Relaxed structures from a DFT study of interstitial Cl in amorphous InGaZnO4 (cooled at 3 K/ps)

They can include metastable forms and reference structures, such as a clean host or a free molecule. Learned potentials proposed many of the starting structures, and made any amorphous part.

A periodic cell (ClGa24In24O96Zn24, charge -1), relaxed in r2SCAN:
169
Lattice="12.8984 0 0 0 12.8984 0 0 0 12.8984" pbc="T T T"
O 9.789 12.002 0.046
Ga 7.919 12.237 0.23
O 1.501 2.929 0.303
Zn 5.84 8.093 0.262
O 4.649 2.164 0.375
O 7.739 4.215 0.434
O 12.752 7.178 0.381
O 11.168 1.497 0.517
Zn 8.079 6.211 0.458
O 11.643 4.127 0.55
O 5.916 12.216 0.552
Ga 10.991 7.696 0.778
O 7.904 1.004 1.071
O 9.827 6.367 1.052
Zn 5.881 4.7 1.277
O 4.955 9.423 1.322
O 7.736 10.657 1.358
Ga 0.811 12.184 1.435
In 12.756 2.427 1.544
O 6.521 6.724 1.558
Zn 10.534 0.047 1.729
In 3.133 3.043 1.707
O 4.046 4.881 1.719
O 2.656 7.732 1.694
In 5.84 1.101 1.827
In 8.503 2.782 1.907
O 1.019 5.169 1.913
O 11.992 11.688 1.881
Zn 10.859 5.027 2.138
O 10.752 8.929 2.126
Ga 6.02 10.65 2.099
Zn 3.153 9.574 2.155
Zn 9.04 9.769 2.329
O 2.182 11.31 2.301
O 0.896 0.863 2.437
In 0.703 7.254 2.408
O 6.548 3.071 2.659
O 4.028 1.498 2.927
Zn 3.506 6.312 2.873
O 11.725 6.512 3.119
O 5.302 12.046 3.098
Zn 3.35 12.571 3.103
O 10.088 1.286 3.222
O 9.514 4.03 3.152
O 12.192 3.49 3.278
O 0.51 9.125 3.289
In 11.736 10.361 3.404
In 6.745 7.512 3.464
O 2.067 3.219 3.599
Ga 0.837 4.565 3.697
O 8.768 8.299 3.742
O 9.727 11.155 3.738
O 6.299 9.554 3.776
O 7.141 0.875 3.912
Ga 10.49 7.519 3.993
O 1.782 6.24 4.07
O 3.302 9.488 4.142
O 4.78 6.894 4.199
Zn 8.888 0.037 4.261
Zn 0.732 0.31 4.263
Ga 11.068 2.45 4.308
Ga 6.37 2.546 4.514
O 7.139 5.801 4.575
O 4.925 3.733 4.817
Ga 6.051 12.479 4.81
In 3.387 2.274 4.906
O 12.803 11.473 4.938
O 2.568 0.185 4.968
In 8.78 4.704 5.024
Ga 4.888 9.62 4.988
In 1.46 9.743 4.984
O 11.05 8.983 5.122
Ga 5.396 5.465 5.172
O 12.397 1.446 5.332
In 8.965 9.907 5.32
O 10.17 6.277 5.391
O 7.593 11.585 5.481
O 5.273 1.196 5.656
O 0.286 4.799 5.711
O 4.845 11.361 5.718
O 7.535 3.152 5.838
O 10.409 3.411 5.759
Ga 1.419 6.345 5.87
O 9.588 0.562 6.101
O 0.7 8.041 6.203
In 11.48 12.524 6.24
Zn 0.579 2.782 6.424
Zn 11.374 5.038 6.404
Ga 3.29 12.091 6.365
O 8.061 8.565 6.605
O 5.182 8.761 6.57
O 2.463 2.858 6.673
O 2.188 10.657 6.731
Zn 9.137 2.28 6.781
O 2.93 6.044 6.78
Ga 11.939 8.744 6.769
Zn 9.094 7.042 6.947
O 5.478 5.547 7.015
O 10.153 10.898 6.989
O 8.601 5.263 7.377
In 8.256 12.183 7.378
Ga 5.237 1.256 7.557
In 4.343 7.236 7.738
O 10.783 7.736 7.743
Ga 6.659 9.041 7.665
O 3.738 0.196 7.819
In 6.805 4.122 7.796
In 3.36 4.256 7.968
O 5.065 2.985 8.147
O 12.638 9.798 8.132
O 6.818 0.625 8.175
O 12.682 2.603 8.202
O 12.199 12.603 8.162
Ga 1.58 9.905 8.308
O 7.125 10.647 8.365
O 8.524 2.781 8.502
O 11.382 5.034 8.461
O 1.523 4.969 8.828
O 2.785 8.474 8.773
O 5.978 7.931 8.967
In 10.893 11.129 9.01
Ga 12.878 4.132 9.187
Ga 11.301 6.806 9.209
O 9.22 12.51 9.211
Ga 12.549 1.108 9.255
In 9.281 4.631 9.324
Zn 2.966 0.01 9.548
O 4.006 5.849 9.505
O 2.212 10.989 9.688
In 8.002 1.212 9.888
O 7.187 4.937 9.861
In 1.978 6.742 9.908
O 1.276 0.807 10.142
O 12.811 7.106 10.091
O 9.803 6.489 10.183
Ga 7.416 10.759 10.168
O 9.001 9.885 10.505
O 11.304 1.284 10.589
In 5.95 6.571 10.563
In 3.663 9.446 10.623
O 3.345 2.967 10.726
O 4.465 0.332 10.757
O 5.611 10.394 10.78
O 11.857 11.133 10.853
O 6.56 2.265 11.029
O 12.82 3.762 10.994
Zn 0.929 11.68 11.006
O 9.119 3.373 11.058
Zn 9.049 8.012 11.065
O 7.342 12.319 11.257
Ga 4.758 2.019 11.445
Zn 1.605 2.289 11.37
Zn 3.789 4.724 11.352
O 1.853 8.49 11.378
Ga 7.221 3.915 11.533
Zn 12.822 8.337 11.613
O 4.519 7.786 11.701
Ga 5.354 11.966 11.726
In 10.961 2.944 11.844
O 2.228 5.757 11.834
O 7.406 7.444 11.929
O 5.593 4.923 11.988
Zn 10.3 10.443 11.971
Zn 11.535 12.884 12.05
O 10.845 8.609 12.059
Cl 3.173 11.109 12.493
O 0.536 12.631 12.599
In 0.534 5.039 12.795
Zn 2.86 7.409 12.752

A periodic cell (ClGa24In24O96Zn24, charge -1), relaxed in HSE06:
169
Lattice="12.8984 0 0 0 12.8984 0 0 0 12.8984" pbc="T T T"
O 9.784 12.016 0.045
Ga 7.918 12.247 0.234
O 1.507 2.923 0.325
Zn 5.835 8.103 0.255
O 4.676 2.168 0.387
O 7.698 4.221 0.435
O 12.746 7.178 0.395
O 11.18 1.514 0.511
O 11.669 4.125 0.547
Zn 8.073 6.217 0.469
O 5.916 12.225 0.556
Ga 10.99 7.706 0.794
O 9.83 6.37 1.028
O 7.902 1.006 1.093
Zn 5.844 4.731 1.207
O 4.951 9.447 1.302
O 7.735 10.67 1.368
Ga 0.795 12.176 1.443
In 12.758 2.428 1.547
O 6.518 6.744 1.563
Zn 10.55 0.061 1.724
In 3.146 3.031 1.703
O 4.034 4.868 1.717
O 2.642 7.73 1.692
In 5.838 1.095 1.838
In 8.457 2.804 1.891
O 1.013 5.185 1.919
O 11.983 11.673 1.898
Zn 10.858 5.031 2.121
Ga 6.019 10.652 2.098
O 10.734 8.922 2.153
Zn 3.153 9.57 2.155
O 2.181 11.314 2.289
O 0.863 0.854 2.441
In 0.695 7.258 2.415
Zn 9.027 9.785 2.367
O 6.539 3.032 2.685
O 4.02 1.489 2.915
Zn 3.493 6.306 2.868
O 9.499 4.024 3.116
O 11.711 6.526 3.103
O 5.315 12.047 3.103
Zn 3.356 12.557 3.111
O 10.126 1.26 3.252
O 12.201 3.482 3.283
O 0.5 9.122 3.303
In 11.731 10.355 3.414
In 6.739 7.502 3.472
O 2.078 3.223 3.585
Ga 0.843 4.559 3.691
O 8.752 8.301 3.763
O 6.272 9.535 3.761
O 9.73 11.14 3.773
O 7.158 0.853 3.951
Ga 10.479 7.526 3.987
O 1.772 6.235 4.069
O 3.298 9.49 4.148
O 4.788 6.862 4.188
Zn 8.909 0.038 4.282
Zn 0.73 0.301 4.27
Ga 11.094 2.432 4.317
Ga 6.376 2.521 4.532
O 7.15 5.805 4.59
O 4.936 3.717 4.823
Ga 6.064 12.463 4.818
In 3.392 2.275 4.884
O 12.788 11.47 4.946
O 2.571 0.189 4.968
In 8.782 4.683 4.989
Ga 4.884 9.622 4.989
In 1.462 9.743 4.982
O 11.048 8.975 5.129
Ga 5.409 5.446 5.166
In 8.984 9.898 5.346
O 12.411 1.445 5.351
O 10.153 6.254 5.361
O 7.59 11.55 5.506
O 5.264 1.188 5.649
O 10.402 3.404 5.742
O 0.284 4.808 5.715
O 4.839 11.36 5.713
O 7.538 3.16 5.841
Ga 1.417 6.349 5.863
O 9.587 0.554 6.132
O 0.713 8.051 6.187
In 11.479 12.532 6.241
Zn 0.6 2.792 6.435
Zn 11.362 5.033 6.4
Ga 3.291 12.097 6.363
O 2.488 2.882 6.645
O 8.092 8.57 6.639
O 5.2 8.753 6.562
O 2.19 10.661 6.722
Zn 9.133 2.289 6.797
O 2.92 6.075 6.789
Ga 11.958 8.745 6.763
Zn 9.107 7.023 6.929
O 5.457 5.531 7.011
O 10.164 10.905 7.004
O 8.608 5.246 7.382
In 8.249 12.163 7.383
Ga 5.22 1.269 7.542
In 4.348 7.244 7.734
O 10.833 7.68 7.694
Ga 6.668 9.036 7.666
O 3.729 0.206 7.815
In 6.809 4.132 7.797
In 3.377 4.283 7.925
O 6.796 0.609 8.145
O 5.07 2.995 8.133
O 12.65 9.804 8.118
O 12.725 2.609 8.216
O 12.196 12.633 8.155
Ga 1.589 9.91 8.3
O 7.122 10.637 8.382
O 8.509 2.775 8.532
O 11.389 5.013 8.474
O 1.547 4.966 8.833
O 2.791 8.479 8.777
O 5.984 7.914 8.951
In 10.901 11.176 8.995
Ga 0.001 4.139 9.196
Ga 11.312 6.793 9.19
O 9.21 12.522 9.2
Ga 12.565 1.121 9.262
In 9.276 4.647 9.324
O 4.006 5.861 9.494
Zn 2.981 0.007 9.559
O 2.212 10.986 9.686
O 7.18 4.946 9.849
In 7.938 1.175 9.85
In 1.98 6.745 9.899
O 9.794 6.524 10.13
O 12.816 7.098 10.074
O 1.281 0.799 10.154
Ga 7.384 10.736 10.187
O 8.957 9.878 10.543
O 11.32 1.309 10.59
In 5.949 6.578 10.558
In 3.644 9.444 10.632
O 4.478 0.337 10.774
O 3.364 2.951 10.756
O 5.581 10.394 10.784
O 11.832 11.152 10.828
O 6.588 2.269 11.034
O 12.843 3.763 10.999
Zn 0.916 11.683 10.997
O 9.164 3.499 11.094
Zn 9.051 8.006 11.077
Zn 3.782 4.732 11.306
O 7.328 12.307 11.259
Zn 1.615 2.301 11.375
O 1.847 8.483 11.367
Ga 4.782 2.019 11.464
Ga 7.24 3.93 11.515
Zn 12.81 8.301 11.616
O 4.513 7.787 11.693
Ga 5.342 11.958 11.741
In 10.98 2.96 11.841
O 2.218 5.756 11.824
O 7.397 7.431 11.923
Zn 10.286 10.453 11.949
Zn 11.527 -0.001 12.045
O 5.589 4.925 11.958
O 10.843 8.619 12.079
Cl 3.162 11.112 12.482
O 0.516 12.598 12.607
Zn 2.847 7.409 12.745
In 0.552 5.034 12.811
